Relaxed point defects in Sr2ZnWO6 (P21/c)

Each is one defect in a periodic cell, named by the atoms that it adds and removes. Nearby atoms may have rearranged, and its site needn't be the most stable one. Unless it was free, the lattice is the bulk crystal's, which may come from another functional.

W in place of one O atom (O47Sr16W9Zn8, charge +7, atomic moments summing to 1 μB), loosely relaxed in r2SCAN:
80
Lattice="0 -11.2128 0 5.6203 -5.6064 -7.9214 5.6327 -5.6064 7.9232" pbc="T T T"
W 4.969 -6.989 -6.548
Sr 5.666 -14.024 -6.112
O 5.607 -11.567 -5.768
O 5.041 -5.244 -5.846
Sr 6.174 -9.287 -5.71
O 5.565 -7.248 -4.429
O 7.031 -15.755 -4.14
Zn 2.872 -8.546 -4.003
O 6.886 -12.93 -3.868
O 4.392 -10.034 -3.912
W 5.561 -16.706 -3.807
W 5.629 -11.51 -3.809
O 7.115 -10.234 -3.826
O 4.21 -12.761 -3.721
O 4.104 -4.458 -3.561
O 5.866 -17.055 -2.062
O 8.125 -19.309 -2.005
Sr 8.535 -16.822 -2
Sr 2.888 -11.246 -1.957
Sr 8.455 -11.109 -2.004
Sr 5.656 -8.573 -1.97
O 2.903 -8.31 -2.036
Sr 5.62 -13.946 -1.872
O 5.69 -11.449 -1.922
Sr 2.574 -5.646 -1.883
O 8.32 -14.154 -1.718
O 2.454 -2.637 -1.674
O 9.925 -20.595 -0.426
O 4.355 -15.272 -0.208
O 9.584 -12.207 -0.15
W 8.405 -19.497 -0.061
O 9.572 -17.956 -0.059
O 7.22 -9.791 -0.08
O 4.291 -9.658 -0.131
W 2.873 -8.403 -0.088
O 1.335 -7.256 -0.101
O 1.659 -9.918 -0.012
O 4.023 -6.915 -0.044
Zn 0.025 -5.727 0.015
W 8.352 -14.029 0.084
O 3.923 -12.594 0.126
Zn 5.622 -11.176 0.05
Zn 5.61 -5.699 0.123
O 1.632 -4.389 0.143
W 2.931 -2.975 0.083
O 6.943 -7.123 0.228
O 10.124 -14.668 0.348
O 6.986 -12.797 0.306
O 7.373 -15.479 0.469
O 1.017 -1.622 0.675
O 8.664 -19.695 1.825
O 2.884 -8.423 1.837
Sr 2.951 -11.114 1.895
Sr 8.041 -10.918 2
Sr 5.567 -8.378 1.974
O 2.945 -3.013 2.026
Sr 8.556 -17.017 2.105
O 8.939 -13.344 2.106
O 5.513 -11.02 2.064
Sr 2.869 -5.868 2.076
O 5.32 -5.444 2.081
Sr 5.577 -14.015 2.156
O 6.956 -6.984 3.629
O 7.07 -15.488 3.774
W 5.689 -16.828 3.928
O 4.195 -12.478 3.942
O 6.929 -12.468 3.925
Zn 2.884 -8.384 3.918
W 5.562 -11.128 3.982
O 6.918 -9.772 3.988
Zn 8.338 -8.398 3.977
Zn 3 -14.142 4.064
O 4.192 -9.802 4.075
O 4.243 -6.892 4.062
O 4.455 -15.419 4.341
O 6.025 -17.097 5.804
Sr 5.749 -13.828 5.786
O 5.589 -11.127 5.91
Sr 5.587 -8.387 5.916
Zn 5.629 -16.333 7.467

W in place of one O atom (O47Sr16W9Zn8, charge -1, atomic moments summing to 0.9 μB), loosely relaxed in r2SCAN:
80
Lattice="0 -11.2128 0 5.6203 -5.6064 -7.9214 5.6327 -5.6064 7.9232" pbc="T T T"
Sr 5.663 -14.078 -5.982
O 5.603 -11.105 -6.012
Sr 5.543 -8.392 -5.847
O 4.906 -5.393 -5.648
O 4.437 -12.6 -4.16
O 7.114 -12.587 -4.237
O 7.221 -9.948 -4.162
O 6.852 -6.917 -4.244
O 6.844 -15.421 -4.131
W 5.836 -11.207 -4.13
O 4.51 -9.802 -4.027
Zn 2.843 -2.868 -3.982
Zn 8.45 -19.586 -3.923
W 5.52 -5.565 -3.862
O 4.256 -6.98 -3.683
O 4.171 -4.275 -3.415
Sr 3.138 -11.192 -2.676
O 5.78 -11.335 -2.215
Sr 5.615 -13.95 -2.088
Sr 8.419 -11.096 -2.062
O 5.976 -16.819 -2.012
O 2.777 -8.452 -1.987
Sr 8.458 -16.811 -1.86
O 8.107 -14 -1.896
O 2.738 -13.746 -1.863
O 8.038 -8.266 -1.912
Sr 5.508 -8.243 -1.879
Sr 2.834 -5.857 -1.86
O 9.832 -20.785 -0.476
W 1.776 -11.067 -0.371
O 9.862 -15.126 -0.155
O 9.426 -12.394 -0.211
O 9.661 -18.154 -0.086
O 4.475 -14.901 -0.13
O 4.544 -9.569 -0.13
W 2.725 -8.909 -0.079
O 4.198 -6.812 -0.103
Zn 5.616 -16.737 0.023
W 8.359 -13.978 -0.014
O 3.496 -12.097 0.026
Zn 5.49 -11.26 -0.015
W 8.386 -8.43 -0.008
Zn 0.109 -5.763 -0.017
O 1.877 -4.476 0.034
W 2.786 -2.844 0.032
O 7.218 -9.915 0.077
O 1.325 -7.427 0.108
O 1.073 -1.99 0.14
O 6.743 -12.833 0.163
O 7.232 -15.488 0.254
O 7.042 -7.125 0.31
Zn 10.738 -11.096 0.375
Sr 2.882 -5.984 1.766
O 8.707 -19.845 1.867
Sr 8.532 -16.897 1.883
O 3.068 -13.913 1.908
O 8.632 -13.809 1.885
O 3.034 -8.609 1.923
Sr 5.524 -8.384 1.874
Sr 8.118 -11.257 2.013
Sr 5.622 -14.112 2.056
O 5.329 -5.504 2.149
O 5.435 -11.158 2.168
Sr 2.902 -11.174 2.401
O 7.166 -15.517 3.64
O 7.066 -18.181 3.717
Zn 8.457 -13.992 3.927
O 6.913 -12.584 3.888
O 6.92 -9.818 3.917
W 5.718 -16.799 3.992
Zn 2.85 -8.438 3.959
W 5.627 -11.185 4.068
O 4.23 -12.513 4.212
O 4.471 -15.381 4.298
O 4.223 -9.882 4.295
O 4.388 -6.941 4.287
O 6.244 -16.695 5.91
Sr 5.691 -8.374 5.942
Sr 5.749 -13.984 5.969
O 5.872 -11.217 5.957

One Sr vacancy (O120Sr39W20Zn20, charge -2), relaxed in r2SCAN:
199
Lattice="5.6203 -11.2128 -7.9214 5.6327 -11.2128 7.9232 -11.2468 -5.6064 7.9205" pbc="T T T"
O 5.357 -11.183 -5.884
O 7.093 -15.604 -4.184
O 1.198 -12.684 -4.198
Zn 2.799 -13.963 -3.919
W 5.581 -11.207 -3.944
O 4.47 -9.685 -3.854
Zn 2.813 -8.482 -3.918
O 4.217 -12.476 -3.833
O 4.405 -15.34 -3.734
O 5.922 -16.85 -2.059
O 0.191 -11.213 -2.081
Sr 2.827 -16.723 -1.962
Sr 0.013 -13.874 -1.983
Sr 5.563 -13.882 -1.969
Sr 0.017 -8.349 -1.981
O 2.527 -14.144 -1.887
O 2.551 -8.328 -1.886
O 9.917 -20.833 -0.229
O 4.031 -18.165 -0.228
O 4.275 -15.268 -0.196
O -1.33 -15.218 -0.241
O -1.592 -12.526 -0.225
O -1.349 -9.625 -0.212
O -1.603 -6.928 -0.22
O 4.077 -12.611 -0.129
O 4.312 -9.578 -0.113
W 8.441 -19.623 0.003
Zn -5.621 -16.815 0
Zn 0.009 -16.804 -0.003
Zn 5.624 -16.811 0.003
W -2.796 -14.002 -0.008
W 2.816 -13.988 -0.021
Zn 0.068 -11.201 -0.038
Zn 5.559 -11.201 -0.044
W -2.808 -8.404 0.001
W 2.813 -8.445 -0.025
Zn 0.014 -5.608 0.005
O 7.239 -21.103 0.22
O 1.337 -18.412 0.203
O 6.969 -18.403 0.212
O -4.008 -15.483 0.202
O 1.594 -15.502 0.239
O 7.231 -15.495 0.242
O -4.274 -12.789 0.22
O 1.33 -12.818 0.221
O 1.352 -7.16 0.23
O 1.604 -4.262 0.222
O 1.549 -9.816 0.269
O -2.5 -19.578 1.893
O 3.102 -19.579 1.887
O 8.746 -19.578 1.89
O -2.495 -13.976 1.888
O 3.08 -14.012 1.913
Sr 2.798 -11.305 1.938
O -2.506 -8.365 1.898
O 3.094 -8.343 1.917
O -2.518 -2.771 1.897
Sr 8.437 -22.516 2.028
Sr 0.022 -19.719 1.976
Sr 5.632 -19.73 1.976
Sr -2.862 -16.918 2
Sr 2.809 -16.886 1.965
Sr 8.425 -16.931 1.999
Sr -5.592 -14.139 1.974
Sr 0.043 -14.132 1.971
Sr 5.61 -14.107 1.966
Sr -2.816 -11.303 1.976
Sr 0.036 -8.485 1.97
Sr -2.832 -5.69 1.988
Sr 2.79 -5.74 1.961
Sr 0.02 -2.861 2.003
O 5.319 -22.401 2.052
O -0.312 -16.791 2.07
O 5.335 -16.791 2.07
O -5.929 -11.169 2.057
O -0.288 -11.184 2.06
O 5.331 -11.172 2.07
O -0.308 -5.563 2.07
O 1.465 -21.196 3.746
O 7.04 -21.145 3.669
O -4.375 -18.273 3.746
O 1.224 -18.297 3.735
O 6.851 -18.293 3.746
O -4.129 -15.609 3.738
O 7.104 -15.598 3.743
O -4.405 -12.682 3.723
O 1.209 -12.699 3.75
O -4.153 -9.991 3.738
O 1.478 -10.006 3.746
O -4.414 -7.072 3.724
O -4.162 -4.373 3.737
O 1.478 -15.614 3.756
O 1.2 -7.081 3.759
W -0.001 -22.416 3.967
W 5.667 -22.407 3.986
Zn -2.823 -19.615 3.962
Zn 2.825 -19.619 3.96
W 0.007 -16.827 3.963
W 5.641 -16.825 3.966
Zn -2.819 -14.031 3.952
Zn 2.82 -14.021 3.955
W -5.625 -11.221 3.956
W 0.004 -11.218 3.953
W 5.628 -11.209 3.96
Zn -2.813 -8.407 3.956
Zn 2.812 -8.406 3.951
W -5.625 -5.591 3.957
W -0.004 -5.594 3.966
O 4.153 -23.64 4.138
O 4.393 -20.938 4.148
O -1.217 -20.943 4.2
O -1.45 -18.053 4.195
O 4.164 -18.034 4.183
O -1.198 -15.346 4.191
O 4.427 -15.342 4.187
O -7.093 -12.428 4.165
O -1.471 -12.434 4.177
O 4.158 -12.426 4.181
O -6.83 -9.733 4.176
O -1.209 -9.74 4.177
O 4.423 -9.73 4.193
O -7.098 -6.816 4.172
O -1.475 -6.82 4.182
O -5.317 -16.828 5.849
O -5.321 -5.652 5.849
Sr -0.007 -25.121 5.947
O 0.319 -22.452 5.863
Sr -2.801 -22.325 5.939
Sr 2.865 -22.322 5.915
O 0.313 -16.864 5.861
O 5.935 -16.85 5.862
Sr -2.808 -16.724 5.907
Sr 2.841 -16.718 5.938
Sr -5.679 -13.956 5.943
Sr -0.009 -13.917 5.949
Sr 5.623 -13.92 5.946
O -5.322 -11.255 5.851
O 0.301 -11.249 5.858
Sr -2.793 -11.124 5.933
Sr 2.831 -11.113 5.938
Sr -5.643 -8.305 5.933
Sr -0.013 -8.311 5.94
Sr -8.415 -5.496 5.936
O 2.518 -25.244 6.02
O -3.135 -19.668 6.03
O 2.513 -19.649 6.03
Sr -0.01 -19.526 5.955
O 2.52 -14.055 6.024
O -3.131 -14.045 6.018
Sr -8.412 -11.145 5.963
O -3.118 -8.452 6.018
O -8.727 -8.445 6.02
O 2.513 -8.446 6.021
O -1.595 -23.749 7.688
O -1.342 -20.837 7.699
O -1.6 -18.148 7.689
O -1.347 -15.24 7.689
O 4.29 -15.237 7.706
O -1.597 -12.555 7.691
O -7.217 -12.519 7.741
O 4.034 -12.542 7.696
O -6.951 -9.614 7.699
O -1.342 -9.635 7.694
O -7.218 -6.921 7.692
Zn 0.005 -22.426 7.922
W -2.82 -19.618 7.921
Zn -0.004 -16.816 7.921
W -2.824 -14.024 7.913
W 2.822 -14.014 7.927
Zn -5.629 -11.226 7.925
Zn 0.006 -11.218 7.938
W -8.426 -8.404 7.92
W -2.813 -8.418 7.918
O -4.281 -18.396 8.137
O 1.347 -18.398 8.148
O -4.032 -15.497 8.125
O 1.604 -15.491 8.139
O -4.275 -12.794 8.147
O 1.353 -12.797 8.131
O -4.018 -9.898 8.142
O -9.896 -7.187 8.128
O 1.603 -21.088 8.151
O -2.503 -19.574 9.817
O -2.517 -14.004 9.81
Sr 0.022 -19.72 9.898
Sr -2.84 -16.911 9.896
Sr -5.636 -14.098 9.893
Sr 0.005 -14.08 9.898
Sr -2.795 -11.312 9.93
O -0.307 -16.772 9.983
O -5.925 -11.158 9.997
O -4.409 -18.296 11.659
O -4.144 -15.598 11.674
O -4.416 -12.683 11.661
Zn -2.803 -19.621 11.88
Zn -2.797 -13.999 11.88
O -1.201 -15.334 12.117
O -7.088 -12.423 12.117
O -5.312 -16.859 13.781
